Relaxed structures: Fm-3m Cu(111) on I41/amd TaBO4(110)

13 cells of Cu(111) on 3 of TaBO4(110), with [13-4] along [1-10]; the film is strained by +4.4% and −3.6% in the plane and −0.1% along its normal. The learned potential PET-MAD placed the film on the substrate, for up to three pairs of terminations. DFT then relaxed up to 6 Å on each side of the interface, with the rest of the substrate held and the rest of the film rigid, and the same atoms of each slab alone.

The interface (B24Cu78O96Ta24), relaxed in r2SCAN+rVV10:
222
Lattice="-7.4377 4.6516 0 -0.6449 -9.3033 0 0 0 43.2" pbc="T T F"
O -1.923 -8.261 7.125
O -1.613 -5.7 7.113
O -4.187 -3.609 7.125
O -3.877 -1.049 7.113
O -6.452 1.042 7.125
O -6.142 3.603 7.113
B -1.776 -6.979 7.852
B -4.04 -2.327 7.852
B -6.305 2.325 7.852
Ta -5.496 -4.651 8.107
Ta -0.323 -4.651 8.107
Ta -2.587 0 8.107
O -3.018 -7.254 8.738
O -5.282 -2.603 8.738
O -7.547 2.049 8.738
O -0.546 -6.693 8.752
O -2.81 -2.042 8.752
O -5.074 2.61 8.752
O -6.894 -4.276 9.449
O -1.72 -4.276 9.449
O -3.985 0.375 9.449
O -4.102 -5.023 9.456
O -6.367 -0.372 9.456
O -1.193 -0.372 9.456
Ta -4.363 -6.976 10.204
B -2.91 -4.65 10.24
Ta -6.627 -2.324 10.204
Ta -1.454 -2.324 10.204
B -5.174 0.002 10.24
B -0.001 0.001 10.24
O -0.792 -8.08 11.012
O -2.757 -5.876 11.006
O -3.057 -3.428 11.012
O -5.021 -1.224 11.006
O -5.321 1.224 11.012
O -7.285 3.428 11.006
O -5.344 -5.878 11.62
O -5.646 -3.426 11.618
O -0.473 -3.426 11.618
O -7.608 -1.226 11.62
O -2.434 -1.226 11.62
O -2.737 1.226 11.618
Ta -1.777 -6.977 12.406
B -5.496 -4.652 12.406
B -0.322 -4.652 12.406
Ta -4.041 -2.326 12.406
B -2.587 0 12.406
Ta -6.306 2.326 12.406
O -6.671 -5.05 13.191
O -1.498 -5.05 13.191
O -4.321 -4.253 13.191
O -3.762 -0.398 13.191
O -6.585 0.398 13.191
O -1.411 0.398 13.191
O -3.188 -6.579 13.813
O -7.803 -2.724 13.813
O -2.63 -2.724 13.813
O -5.453 -1.927 13.813
O -0.279 -1.927 13.813
O -4.894 1.927 13.813
Ta -2.909 -4.652 14.599
B -6.628 -2.326 14.599
B -1.455 -2.326 14.599
Ta -5.173 0 14.599
Ta 0 0 14.599
B -3.719 2.326 14.599
O -4.52 -5.746 15.384
O -6.472 -3.557 15.384
O -1.298 -3.557 15.384
O -6.784 -1.095 15.384
O -1.611 -1.095 15.384
O -3.563 1.095 15.384
O -1.621 -8.209 16.007
O -1.933 -5.746 16.007
O -3.885 -3.557 16.007
O -4.198 -1.095 16.007
O -6.149 1.095 16.007
O -6.462 3.557 16.007
B -1.777 -6.977 16.792
Ta -5.496 -4.652 16.792
Ta -0.322 -4.652 16.792
B -4.041 -2.326 16.792
Ta -2.587 0 16.792
B -6.306 2.326 16.792
O -2.952 -7.376 17.577
O -0.602 -6.579 17.577
O -5.217 -2.724 17.577
O -2.866 -1.927 17.577
O -7.481 1.928 17.577
O -5.13 2.724 17.577
O -4.085 -5.05 18.2
O -6.907 -4.253 18.2
O -1.734 -4.253 18.2
O -6.349 -0.398 18.2
O -1.175 -0.398 18.2
O -3.998 0.398 18.2
B -2.909 -4.652 18.985
Ta -6.628 -2.326 18.985
Ta -1.455 -2.326 18.985
B -5.173 0 18.985
B 0 0 18.985
Ta -3.719 2.326 18.985
O -0.799 -8.073 19.766
O -2.751 -5.877 19.771
O -3.067 -3.425 19.77
O -5.019 -1.229 19.766
O -5.331 1.227 19.768
O -7.281 3.426 19.768
O -5.333 -5.877 20.406
O -5.663 -3.423 20.411
O -0.485 -3.426 20.407
O -7.593 -1.228 20.411
O -2.422 -1.231 20.398
O -2.749 1.231 20.398
Ta -1.77 -6.974 21.172
B -5.497 -4.652 21.199
Ta -4.047 -2.328 21.173
B -7.758 0.001 21.2
B -2.585 0 21.18
Ta -6.306 2.326 21.172
O -6.665 -5.058 21.987
O -1.479 -5.058 21.996
O -4.337 -4.242 21.994
O -3.764 -0.413 21.953
O -6.59 0.408 21.986
O -1.407 0.414 21.955
O -3.136 -6.585 22.594
O -7.838 -2.715 22.629
O -2.681 -2.713 22.599
O -5.417 -1.935 22.627
O -0.243 -1.932 22.592
O -4.928 1.932 22.585
Ta -5.165 0.009 23.344
Ta -0.004 -0.006 23.346
Ta -2.909 -4.65 23.36
B -6.628 -2.324 23.407
B -1.467 -2.303 23.369
B -3.705 2.306 23.36
O -4.484 -5.784 24.126
O -1.34 -3.513 24.14
O -1.602 -1.03 24.068
O -3.562 1.036 24.058
O -6.513 -3.556 24.185
O -6.744 -1.091 24.182
Cu -5.204 -3.803 25.846
Cu -0.605 -5.488 25.866
Cu -7.652 -3.352 25.947
Cu -5.599 -1.288 25.919
Cu -3.757 0.399 25.934
Cu -2.476 -7.145 25.991
Cu -4.833 -6.33 26.014
Cu -2.908 -4.66 26.045
Cu -0.963 -2.977 26.034
Cu -3.346 -2.163 25.98
Cu -1.414 -0.408 25.953
Cu -6.048 1.155 25.971
Cu -6.553 3.514 25.986
Cu -6.215 -2.72 27.933
Cu -0.714 -9.213 28.003
Cu -1.102 -6.693 27.972
Cu -5.798 -5.199 27.972
Cu -1.54 -4.222 28.042
Cu -3.905 -3.487 27.987
Cu -1.965 -1.713 28.003
Cu -4.296 -0.933 27.957
Cu -6.655 -0.244 27.96
Cu -2.392 0.795 27.98
Cu -4.707 1.588 27.998
Cu -7.079 2.231 28.024
Cu -3.466 -6.006 28.054
Cu -1.666 -7.986 30.029
Cu -6.765 -4.034 30.017
Cu -2.525 -2.992 30.04
Cu -4.849 -2.249 30.016
Cu -7.186 -1.543 30.025
Cu -2.942 -0.487 30.031
Cu -5.277 0.252 30.018
Cu -5.698 2.763 30.025
Cu -2.09 -5.502 30.053
Cu -4.429 -4.768 30.052
Cu -0.6 -1.189 30.051
Cu -7.611 0.95 30.062
Cu -3.361 2.007 30.065
Cu -2.599 -6.818 32.089
Cu -4.937 -6.103 32.089
Cu -0.684 -5.029 32.089
Cu -3.023 -4.313 32.089
Cu -5.361 -3.598 32.089
Cu -7.699 -2.882 32.089
Cu -1.108 -2.524 32.089
Cu -3.446 -1.809 32.089
Cu -5.784 -1.093 32.089
Cu -1.531 -0.02 32.089
Cu -3.869 0.696 32.089
Cu -6.207 1.412 32.089
Cu -6.631 3.916 32.089
Cu -0.781 -8.879 34.116
Cu -1.204 -6.374 34.116
Cu -3.542 -5.658 34.116
Cu -5.88 -4.943 34.116
Cu -1.627 -3.869 34.116
Cu -3.966 -3.154 34.116
Cu -6.304 -2.438 34.116
Cu -2.051 -1.365 34.116
Cu -4.389 -0.649 34.116
Cu -6.727 0.067 34.116
Cu -2.474 1.14 34.116
Cu -4.812 1.856 34.116
Cu -7.15 2.571 34.116
Cu -1.723 -7.72 36.136
Cu -4.061 -7.005 36.136
Cu -2.147 -5.216 36.136
Cu -4.485 -4.5 36.136
Cu -6.823 -3.784 36.136
Cu -2.57 -2.711 36.136
Cu -4.908 -1.995 36.136
Cu -7.246 -1.28 36.136
Cu -0.655 -0.922 36.136
Cu -2.993 -0.206 36.136
Cu -5.331 0.509 36.136
Cu -7.67 1.225 36.136
Cu -5.755 3.014 36.136

The strained slab of Fm-3m Cu(111) alone (Cu78), relaxed in r2SCAN+rVV10:
78
Lattice="-7.4377 4.6516 0 -0.6449 -9.3033 0 0 0 24" pbc="T T F"
Cu -2.515 -7.146 6.89
Cu -4.854 -6.43 6.89
Cu -0.601 -5.357 6.89
Cu -2.939 -4.642 6.89
Cu -5.277 -3.926 6.889
Cu -7.616 -3.21 6.89
Cu -1.024 -2.852 6.89
Cu -3.362 -2.137 6.89
Cu -5.701 -1.421 6.89
Cu -1.448 -0.348 6.889
Cu -3.786 0.368 6.89
Cu -6.124 1.084 6.89
Cu -6.547 3.588 6.89
Cu -0.714 -9.206 8.92
Cu -1.137 -6.702 8.92
Cu -3.475 -5.986 8.919
Cu -5.813 -5.27 8.92
Cu -1.561 -4.197 8.92
Cu -3.899 -3.481 8.92
Cu -6.237 -2.765 8.919
Cu -1.984 -1.692 8.92
Cu -4.322 -0.976 8.92
Cu -6.66 -0.261 8.919
Cu -2.407 0.813 8.92
Cu -4.745 1.529 8.919
Cu -7.084 2.244 8.92
Cu -1.674 -8.004 10.961
Cu -2.097 -5.499 10.961
Cu -4.436 -4.783 10.961
Cu -6.773 -4.068 10.961
Cu -2.521 -2.994 10.961
Cu -4.859 -2.279 10.961
Cu -7.197 -1.563 10.961
Cu -0.606 -1.205 10.961
Cu -2.944 -0.49 10.961
Cu -5.282 0.226 10.961
Cu -7.62 0.942 10.961
Cu -3.367 2.015 10.961
Cu -5.705 2.731 10.961
Cu -2.6 -6.844 13.012
Cu -4.938 -6.128 13.012
Cu -0.685 -5.055 13.012
Cu -3.023 -4.339 13.012
Cu -5.361 -3.624 13.012
Cu -7.699 -2.908 13.012
Cu -1.108 -2.55 13.012
Cu -3.446 -1.834 13.012
Cu -5.785 -1.119 13.012
Cu -1.532 -0.045 13.012
Cu -3.87 0.67 13.012
Cu -6.208 1.386 13.012
Cu -6.631 3.891 13.012
Cu -0.781 -8.905 15.04
Cu -1.205 -6.4 15.04
Cu -3.543 -5.684 15.04
Cu -5.881 -4.968 15.04
Cu -1.628 -3.895 15.04
Cu -3.966 -3.179 15.04
Cu -6.304 -2.464 15.04
Cu -2.051 -1.39 15.04
Cu -4.389 -0.675 15.04
Cu -6.728 0.041 15.04
Cu -2.475 1.114 15.04
Cu -4.813 1.83 15.04
Cu -7.151 2.546 15.04
Cu -1.724 -7.746 17.059
Cu -4.062 -7.031 17.059
Cu -2.147 -5.242 17.059
Cu -4.485 -4.526 17.059
Cu -6.823 -3.81 17.059
Cu -2.57 -2.737 17.059
Cu -4.909 -2.021 17.059
Cu -7.247 -1.305 17.059
Cu -0.656 -0.948 17.059
Cu -2.994 -0.232 17.059
Cu -5.332 0.484 17.059
Cu -7.67 1.199 17.059
Cu -5.755 2.988 17.059
